Relaxed structures: P63/mmc BN(0001) on P42/mnm GeO2(110)

10 cells of BN(0001) on 3 of GeO2(110), with [5-4-10] along [1-11]; the film is strained by +3.9% and −4.8% in the plane and +0.5% along its normal. The learned potential PET-MAD placed the film on the substrate, for up to three pairs of terminations. DFT then relaxed up to 6 Å on each side of the interface, with the rest of the substrate held and the rest of the film rigid, and the same atoms of each slab alone.

The strained slab of P63/mmc BN(0001) alone (60 B and 60 N atoms), relaxed in r2SCAN+rVV10:
120
Lattice="2.8753 6.2219 0 -5.7505 6.2219 0 0 0 30.24" pbc="T T F"
N -2.374 5.392 6.721
N -1.227 9.749 6.749
B -1.422 4.335 6.84
B -3.726 4.958 6.798
B -1.999 6.824 6.757
N -0.644 7.257 6.763
N -2.951 7.883 6.836
B -0.272 8.69 6.773
N -1.796 2.903 6.859
N -4.672 6.014 6.949
B 0.301 6.202 6.931
B -2.574 9.313 6.879
B -0.85 1.847 7.014
N -0.076 4.772 6.971
B -4.297 7.446 6.971
N -3.519 10.369 7.043
B -3.147 11.801 7.038
N 0.503 2.282 7.084
B 0.877 3.714 7.054
N 1.649 6.639 7.057
B -1.84 2.858 10.244
N -1.464 4.287 10.228
N -3.764 4.91 10.215
B -2.414 5.346 10.204
N -2.039 6.776 10.191
B -0.688 7.213 10.214
B -2.989 7.835 10.244
N -0.314 8.642 10.197
B -1.264 9.702 10.216
N -0.891 1.8 10.31
B 0.461 2.235 10.319
N 0.836 3.665 10.329
B -0.115 4.725 10.281
B -4.713 5.969 10.281
N 0.261 6.154 10.271
B 1.61 6.591 10.308
N -4.338 7.399 10.297
N -2.614 9.265 10.256
B -3.564 10.324 10.308
N -3.188 11.754 10.324
B -0.891 1.848 13.595
N 0.46 2.286 13.596
N -1.841 2.908 13.596
B 0.835 3.715 13.595
B -1.466 4.337 13.595
N -0.116 4.774 13.596
B -3.766 4.959 13.595
N -2.416 5.396 13.596
B 2.56 5.581 13.595
N -4.716 6.019 13.596
B 0.26 6.204 13.595
N 1.61 6.641 13.596
B -2.041 6.826 13.595
N -0.691 7.263 13.596
B -4.341 7.448 13.595
N -2.991 7.885 13.596
B -0.315 8.692 13.595
B -2.616 9.315 13.595
N -1.266 9.752 13.596
N -3.566 10.374 13.596
N -0.894 1.841 16.847
B 0.456 2.278 16.847
B -1.844 2.901 16.847
N 0.831 3.708 16.847
N -1.469 4.33 16.847
B -0.119 4.767 16.847
N -3.769 4.952 16.847
B -2.419 5.389 16.847
N 2.557 5.574 16.847
B -4.719 6.011 16.847
N 0.256 6.197 16.847
B 1.607 6.634 16.847
N -2.044 6.819 16.847
B -0.694 7.256 16.847
N -4.344 7.441 16.847
B -2.994 7.878 16.847
N -0.319 8.685 16.847
N -2.619 9.308 16.847
B -1.269 9.745 16.847
B -3.569 10.367 16.847
B -0.883 1.865 20.187
N 0.467 2.302 20.188
N -1.833 2.925 20.188
B 0.842 3.731 20.187
B -1.458 4.354 20.187
N -0.108 4.791 20.188
B -3.758 4.976 20.187
N -2.409 5.413 20.188
B 2.567 5.598 20.187
N -4.709 6.035 20.188
B 0.267 6.22 20.187
N 1.617 6.658 20.188
B -2.033 6.842 20.187
N -0.683 7.28 20.188
B -4.333 7.464 20.187
N -2.984 7.902 20.188
B -0.308 8.709 20.187
B -2.608 9.331 20.187
N -1.258 9.769 20.188
N -3.559 10.391 20.188
N -0.892 1.798 23.54
B 0.458 2.234 23.54
B -1.842 2.856 23.54
N 0.833 3.664 23.54
N -1.467 4.287 23.54
B -0.117 4.723 23.54
N -3.767 4.909 23.54
B -2.417 5.345 23.54
B -4.718 5.967 23.54
N 0.258 6.153 23.54
B 1.608 6.59 23.54
N -2.042 6.775 23.54
B -0.692 7.212 23.54
N -4.342 7.398 23.54
B -2.992 7.834 23.54
N -0.317 8.642 23.54
N -2.617 9.264 23.54
B -1.267 9.701 23.54
B -3.567 10.323 23.54
N -3.192 11.753 23.54
